Relaxed point defects in Co3Ga2Al2 (R-3m)

Each is one defect in a periodic cell, named by the atoms that it adds and removes. Nearby atoms may have rearranged, and its site needn't be the most stable one. Unless it was free, the lattice is the bulk crystal's, which may come from another functional.

One Co vacancy (Al24Co35Ga24, net moment 2 μB), relaxed in r2SCAN:
83
Lattice="-8.0244 2.3561 -6.4757 8.0244 6.9593 -0.0391 0 -2.2471 -12.9123" pbc="T T T"
Al -4.02 2.431 -18.553
Co -6.041 1.266 -17.772
Co -0.006 4.777 -17.798
Ga -0.003 7.071 -16.961
Ga -4.004 0.101 -16.911
Ga -2.03 3.603 -16.938
Ga -5.993 1.23 -15.374
Ga -2.018 1.228 -15.386
Ga 0.003 4.675 -15.406
Co -4.034 0.064 -14.482
Co 0.003 0.059 -14.504
Co -1.99 3.563 -14.515
Co 1.999 3.565 -14.513
Al -3.996 2.401 -13.776
Al 0.001 2.374 -13.772
Al -1.983 5.879 -13.793
Al 1.99 5.88 -13.788
Al -2.013 -1.094 -13.741
Co 0.002 4.694 -12.958
Co -5.994 1.245 -12.932
Co -2.007 1.229 -12.924
Co 2.007 1.228 -12.927
Co 4.013 4.716 -12.937
Al 0.001 7.042 -12.302
Al -4.008 0.076 -12.065
Al -0.001 0.073 -12.088
Al -2 3.56 -12.098
Al 2.005 3.558 -12.097
Al 6.015 3.557 -12.103
Co -4.002 2.416 -11.356
Co 0.001 2.386 -11.365
Co 4.008 2.401 -11.373
Co -1.965 5.9 -11.393
Co 1.966 5.9 -11.391
Co -1.986 -1.088 -11.301
Ga -6.007 1.254 -10.469
Ga -2.001 1.263 -10.46
Ga 2.01 1.269 -10.463
Ga -3.996 4.736 -10.488
Ga 0.003 4.699 -10.488
Ga 3.99 4.711 -10.481
Ga -2.01 5.822 -8.96
Ga 2.022 5.816 -8.958
Ga -4.004 2.332 -8.933
Ga 0.003 2.343 -8.94
Ga 4.009 2.344 -8.939
Ga 5.993 5.835 -8.944
Co -4.017 4.661 -8.061
Co 0 4.674 -8.064
Co 4.04 4.664 -8.052
Co 1.998 8.143 -8.087
Co -1.989 1.174 -8.036
Co 1.993 1.173 -8.04
Al 0.003 0.006 -7.304
Al -6.02 3.503 -7.296
Al -2.005 3.504 -7.316
Al 2.013 3.508 -7.324
Al -0.002 6.991 -7.317
Al 4.002 6.997 -7.339
Co -4.015 2.356 -6.465
Co 0.003 2.358 -6.474
Co 4.016 2.36 -6.47
Co -2.008 5.834 -6.49
Co 2.002 5.834 -6.49
Co 6.001 5.848 -6.5
Al 1.999 8.159 -5.665
Al -2.005 1.201 -5.626
Al 2.008 1.204 -5.63
Al -0.001 4.69 -5.647
Al 4.014 4.684 -5.639
Co 0.003 0.011 -4.905
Co -2.002 3.524 -4.899
Co 2.001 3.523 -4.903
Co 4.003 7.013 -4.933
Ga -0.001 2.352 -4.013
Ga 2.025 5.851 -4.027
Ga 6.005 5.864 -4.037
Ga -0.006 -0.016 -2.477
Ga 2.007 3.484 -2.48
Ga 4.009 6.957 -2.503
Co 6.018 5.785 -1.612
Al 4.007 4.639 -0.865
Co -0.005 0 -0.023

One Ga vacancy (Al24Co36Ga23, net moment 5.9 μB), relaxed in r2SCAN:
83
Lattice="-8.0244 2.3561 -6.4757 8.0244 6.9593 -0.0391 0 -2.2471 -12.9123" pbc="T T T"
Al -4.031 2.417 -18.563
Co -0.075 7.009 -16.959
Ga -1.999 3.613 -16.939
Ga -6.066 1.212 -15.448
Ga -1.968 1.23 -15.391
Ga 0.009 4.755 -15.44
Co 0.021 7.037 -14.595
Co 0.046 0.041 -14.456
Co -4.033 0.094 -14.543
Co -1.987 3.54 -14.513
Co 2.013 3.555 -14.533
Al -2.01 -1.084 -13.783
Al -3.995 2.388 -13.779
Al 0.012 2.386 -13.79
Al -1.991 5.874 -13.822
Al 2.011 5.877 -13.815
Co -3.998 4.716 -12.953
Co 0.009 4.717 -12.957
Co 4.018 4.717 -12.962
Co -5.998 1.23 -12.913
Co -1.986 1.225 -12.931
Co 2.011 1.247 -12.926
Al 0.013 7.042 -12.154
Al -3.989 0.076 -12.106
Al 6.009 3.548 -12.088
Al -1.99 3.55 -12.104
Al 2.015 3.57 -12.119
Al 0.061 0.021 -12.03
Co -1.947 -1.097 -11.353
Co -4.001 2.399 -11.356
Co 0.025 2.387 -11.382
Co 3.996 2.372 -11.373
Co -1.998 5.887 -11.387
Co 2.02 5.884 -11.38
Ga -1.975 1.235 -10.469
Ga -6.008 1.251 -10.451
Ga 2.013 1.257 -10.477
Ga -3.994 4.718 -10.485
Ga 0.01 4.707 -10.496
Ga 4.034 4.704 -10.491
Ga 0 2.333 -8.951
Ga -2.007 5.812 -8.96
Ga 2.022 5.846 -8.956
Ga 6.07 5.815 -8.979
Ga -3.991 2.339 -8.932
Ga 4.063 2.368 -8.949
Co 2.039 1.179 -8.09
Co -4.037 4.656 -8.052
Co 0.021 4.666 -8.073
Co 4.023 4.688 -8.066
Co -5.999 1.222 -8.015
Co -1.991 1.187 -8.046
Al 0.006 6.991 -7.359
Al 0.023 0.034 -7.326
Al -1.997 3.511 -7.328
Al 2.027 3.51 -7.319
Al 4.024 6.995 -7.345
Al -6.009 3.505 -7.176
Co -3.988 2.349 -6.466
Co 0.018 2.363 -6.483
Co -2.004 5.833 -6.499
Co 2.01 5.847 -6.493
Co 6.032 5.84 -6.505
Al 2.022 1.201 -5.66
Al 0.006 4.695 -5.653
Al 4.02 4.696 -5.654
Al -1.985 1.199 -5.633
Al 1.994 8.234 -5.61
Co 4.005 7.02 -4.951
Co 0.022 0.046 -4.898
Co -2.015 3.535 -4.911
Co 2.014 3.522 -4.895
Co 0.012 7.062 -4.947
Ga -3.961 2.34 -4.019
Ga -0.008 2.364 -3.998
Ga 2.017 5.879 -4.038
Ga 6.018 5.875 -4.043
Ga 0 -0.01 -2.474
Ga 2.002 3.482 -2.475
Ga 4.006 6.956 -2.522
Co 6.001 5.781 -1.623
Al 4.011 4.633 -0.867
Co 7.994 6.932 -0.065

One Al vacancy (Al23Co36Ga24, net moment 4 μB), relaxed in r2SCAN:
83
Lattice="-8.0244 2.3561 -6.4757 8.0244 6.9593 -0.0391 0 -2.2471 -12.9123" pbc="T T T"
Al -4.017 2.423 -18.537
Co -6.052 1.26 -17.773
Co -0.002 4.761 -17.793
Ga 0.003 7.055 -16.952
Ga -3.999 0.114 -16.901
Ga -2.033 3.588 -16.929
Ga -5.951 1.248 -15.379
Ga -2.024 1.242 -15.38
Ga 0.007 4.672 -15.404
Co -4.015 0.053 -14.469
Co 0.008 0.071 -14.508
Co -1.974 3.574 -14.502
Co 1.988 3.575 -14.496
Al -3.988 2.402 -13.781
Al 0.006 2.381 -13.754
Al -1.97 5.897 -13.796
Al 1.982 5.898 -13.792
Al -2.003 -1.094 -13.733
Co -5.995 1.234 -12.914
Co -2 1.232 -12.911
Co 2.01 1.231 -12.916
Co -4.009 4.714 -12.939
Co 0.007 4.73 -12.942
Co 4.019 4.716 -12.929
Co 0.004 7.058 -12.274
Al 0.004 0.074 -12.091
Al -1.996 3.568 -12.088
Al 2.008 3.564 -12.084
Al 6.02 3.55 -12.094
Al -3.995 0.066 -12.044
Co -3.996 2.421 -11.351
Co 4.009 2.407 -11.364
Co -1.954 5.907 -11.419
Co 1.962 5.908 -11.415
Co -1.963 -1.099 -11.3
Co 0.003 2.38 -11.339
Ga -6 1.215 -10.45
Ga 0.005 4.74 -10.489
Ga 3.981 4.73 -10.477
Ga -3.986 4.753 -10.483
Ga -2.012 1.245 -10.444
Ga 2.026 1.253 -10.448
Ga -2.019 5.839 -8.965
Ga 2.029 5.831 -8.961
Ga -4.004 2.316 -8.923
Ga 0.003 2.345 -8.922
Ga 4.01 2.331 -8.929
Ga 5.954 5.855 -8.949
Co -4.011 4.653 -8.054
Co -0.002 4.68 -8.075
Co 1.993 8.145 -8.071
Co -1.972 1.157 -8.014
Co 1.981 1.157 -8.019
Co 4.023 4.648 -8.045
Al 0.004 -0.036 -7.287
Al -6.019 3.503 -7.291
Al -2.001 3.495 -7.314
Al 2.005 3.499 -7.32
Al -0.001 6.989 -7.313
Al 3.999 6.994 -7.346
Co 0.004 2.345 -6.462
Co -4.014 2.351 -6.454
Co -2.008 5.829 -6.486
Co 2.003 5.828 -6.484
Co 6.007 5.834 -6.483
Al 0 4.686 -5.657
Al 1.997 8.154 -5.658
Al -2.001 1.196 -5.613
Al 2.009 1.2 -5.616
Al 4.007 4.672 -5.62
Co 0.004 -0.023 -4.882
Co -1.987 3.517 -4.898
Co 1.985 3.514 -4.9
Co 4.006 7.014 -4.926
Ga 0.001 2.337 -4.008
Ga 2.032 5.832 -4.015
Ga 6.003 5.82 -4.017
Ga -0.001 -0.02 -2.456
Ga 2.026 3.499 -2.476
Ga 4.014 6.943 -2.493
Co 6.028 5.789 -1.596
Al 4.009 4.644 -0.871
Co -0.002 0 -0.012
